Relaxed structures: Sr2CaGa2Ge2

Films of Sr2CaGa2Ge2 with (010) faces were cut to different thicknesses. Each has the bulk's composition, and bare surfaces. Indices refer to the conventional cell of the ordered crystal (Immm). The in-plane lattice was held at the bulk's, and all atoms relaxed.

The (010) surface of Sr2CaGa2Ge2 (Immm), 4.6 Å film, relaxed in r2SCAN:
14
Lattice="18.9316 0 0 0 4.1629 0 0 0 15.3115" pbc="T T F"
Ca 9.466 0 6.083
Sr 5.439 2.081 6.085
Sr 13.493 2.081 6.085
Ga 1.238 0 7.236
Ga 17.694 0 7.236
Ge 2.557 2.081 7.547
Ge 16.375 2.081 7.547
Ge 6.909 0 7.764
Ge 12.023 0 7.764
Ga 8.228 2.081 8.075
Ga 10.703 2.081 8.075
Sr 4.027 0 9.226
Sr 14.905 0 9.226
Ca 0 2.081 9.228

The (010) surface of Sr2CaGa2Ge2 (Immm), 4.6 Å film, relaxed in PBEsol:
14
Lattice="18.8296 0 0 0 4.1393 0 0 0 15.3115" pbc="T T F"
Ca 9.415 0 6.13
Sr 5.404 2.07 6.103
Sr 13.425 2.07 6.103
Ga 1.238 0 7.24
Ga 17.591 0 7.24
Ge 2.56 2.07 7.554
Ge 16.27 2.07 7.554
Ge 6.855 0 7.758
Ge 11.975 0 7.758
Ga 8.177 2.07 8.072
Ga 10.653 2.07 8.072
Sr 4.01 0 9.209
Sr 14.819 0 9.209
Ca 0 2.07 9.182

The (010) surface of Sr2CaGa2Ge2 (Immm), 6.9 Å film, relaxed in r2SCAN:
21
Lattice="18.9316 0 0 0 4.1629 0 0 0 17.6229" pbc="T T F"
Ga 1.242 0 6.226
Ga 17.69 0 6.226
Sr 5.808 2.081 6.376
Sr 13.124 2.081 6.376
Ge 2.478 2.081 6.652
Ge 16.453 2.081 6.652
Ca 9.466 0 6.856
Sr 3.415 0 8.811
Ge 6.737 0 8.811
Ge 12.195 0 8.811
Sr 15.517 0 8.811
Ca 0 2.081 8.811
Ga 8.178 2.081 8.811
Ga 10.753 2.081 8.811
Ca 9.466 0 10.767
Ge 2.478 2.081 10.971
Ge 16.453 2.081 10.971
Sr 5.808 2.081 11.247
Sr 13.124 2.081 11.247
Ga 1.242 0 11.397
Ga 17.69 0 11.397

The (010) surface of Sr2CaGa2Ge2 (Immm), 6.9 Å film, relaxed in PBEsol:
21
Lattice="18.8296 0 0 0 4.1393 0 0 0 17.6229" pbc="T T F"
Ga 1.235 0 6.238
Ga 17.594 0 6.238
Sr 5.76 2.07 6.44
Sr 13.069 2.07 6.44
Ge 2.467 2.07 6.693
Ge 16.363 2.07 6.693
Ca 9.415 0 6.925
Sr 3.4 0 8.811
Ge 6.633 0 8.811
Ge 12.196 0 8.811
Sr 15.43 0 8.811
Ca 0 2.07 8.811
Ga 8.106 2.07 8.811
Ga 10.724 2.07 8.811
Ca 9.415 0 10.697
Ge 2.467 2.07 10.93
Ge 16.363 2.07 10.93
Sr 5.76 2.07 11.183
Sr 13.069 2.07 11.183
Ga 1.235 0 11.384
Ga 17.594 0 11.384

The (010) surface of Sr2CaGa2Ge2 (Immm), 9.2 Å film, relaxed in r2SCAN:
28
Lattice="18.9316 0 0 0 4.1629 0 0 0 19.9344" pbc="T T F"
Sr 5.74 2.081 6.278
Sr 13.191 2.081 6.278
Ga 1.239 0 6.455
Ga 17.693 0 6.455
Ca 9.466 0 6.617
Ge 2.508 2.081 6.802
Ge 16.424 2.081 6.802
Ge 6.811 0 8.482
Ge 12.12 0 8.482
Ga 8.246 2.081 8.625
Ga 10.685 2.081 8.625
Sr 3.427 0 8.923
Sr 15.505 0 8.923
Ca 0 2.081 8.921
Ca 9.466 0 11.013
Sr 6.039 2.081 11.012
Sr 12.893 2.081 11.012
Ga 1.22 0 11.31
Ga 17.712 0 11.31
Ge 2.654 2.081 11.453
Ge 16.277 2.081 11.453
Ge 6.958 0 13.133
Ge 11.974 0 13.133
Ca 0 2.081 13.317
Ga 8.227 2.081 13.479
Ga 10.704 2.081 13.479
Sr 3.726 0 13.656
Sr 15.206 0 13.656

The (010) surface of Sr2CaGa2Ge2 (Immm), 9.2 Å film, relaxed in PBEsol:
28
Lattice="18.8296 0 0 0 4.1393 0 0 0 19.9344" pbc="T T F"
Sr 5.705 2.07 6.348
Sr 13.125 2.07 6.348
Ga 1.235 0 6.505
Ga 17.594 0 6.505
Ca 9.415 0 6.709
Ge 2.501 2.07 6.847
Ge 16.328 2.07 6.847
Ge 6.748 0 8.512
Ge 12.081 0 8.512
Ga 8.191 2.07 8.651
Ga 10.638 2.07 8.651
Sr 3.423 0 8.943
Sr 15.406 0 8.943
Ca 0 2.07 8.949
Ca 9.415 0 10.985
Sr 5.992 2.07 10.991
Sr 12.838 2.07 10.991
Ga 1.223 0 11.284
Ga 17.606 0 11.284
Ge 2.667 2.07 11.422
Ge 16.163 2.07 11.422
Ge 6.914 0 13.088
Ge 11.916 0 13.088
Ca 0 2.07 13.225
Ga 8.18 2.07 13.43
Ga 10.65 2.07 13.43
Sr 3.71 0 13.587
Sr 15.12 0 13.587

The (010) surface of Sr2CaGa2Ge2 (Immm), 11.6 Å film, relaxed in r2SCAN:
35
Lattice="18.9316 0 0 0 4.1629 0 0 0 22.2459" pbc="T T F"
Ga 1.245 0 6.215
Ga 17.686 0 6.215
Sr 5.825 2.081 6.305
Sr 13.107 2.081 6.305
Ge 2.502 2.081 6.597
Ge 16.43 2.081 6.597
Ca 9.466 0 6.816
Ge 6.795 0 8.627
Ge 12.136 0 8.627
Sr 3.403 0 8.742
Sr 15.528 0 8.742
Ca 0 2.081 8.733
Ga 8.239 2.081 8.842
Ga 10.693 2.081 8.842
Ga 1.185 0 11.123
Ca 9.466 0 11.123
Ga 17.747 0 11.123
Ge 2.593 2.081 11.123
Sr 5.971 2.081 11.123
Sr 12.961 2.081 11.123
Ge 16.338 2.081 11.123
Ga 8.239 2.081 13.404
Ga 10.693 2.081 13.404
Sr 3.403 0 13.504
Sr 15.528 0 13.504
Ca 0 2.081 13.513
Ge 6.795 0 13.619
Ge 12.136 0 13.619
Ca 9.466 0 15.43
Ge 2.502 2.081 15.649
Ge 16.43 2.081 15.649
Sr 5.825 2.081 15.941
Sr 13.107 2.081 15.941
Ga 1.245 0 16.031
Ga 17.686 0 16.031

The (010) surface of Sr2CaGa2Ge2 (Immm), 11.6 Å film, relaxed in PBEsol:
35
Lattice="18.8296 0 0 0 4.1393 0 0 0 22.2459" pbc="T T F"
Ga 1.243 0 6.281
Ga 17.587 0 6.281
Sr 5.791 2.07 6.393
Sr 13.039 2.07 6.393
Ge 2.499 2.07 6.667
Ge 16.331 2.07 6.667
Ca 9.415 0 6.891
Ge 6.743 0 8.666
Ge 12.086 0 8.666
Sr 3.398 0 8.785
Sr 15.431 0 8.785
Ca 0 2.07 8.794
Ga 8.189 2.07 8.88
Ga 10.641 2.07 8.88
Ga 1.189 0 11.123
Ca 9.415 0 11.123
Ga 17.641 0 11.123
Ge 2.602 2.07 11.123
Sr 5.919 2.07 11.123
Sr 12.91 2.07 11.123
Ge 16.227 2.07 11.123
Ga 8.189 2.07 13.365
Ga 10.641 2.07 13.365
Sr 3.398 0 13.461
Sr 15.431 0 13.461
Ca 0 2.07 13.452
Ge 6.743 0 13.58
Ge 12.086 0 13.58
Ca 9.415 0 15.354
Ge 2.499 2.07 15.579
Ge 16.331 2.07 15.579
Sr 5.791 2.07 15.853
Sr 13.039 2.07 15.853
Ga 1.243 0 15.965
Ga 17.587 0 15.965
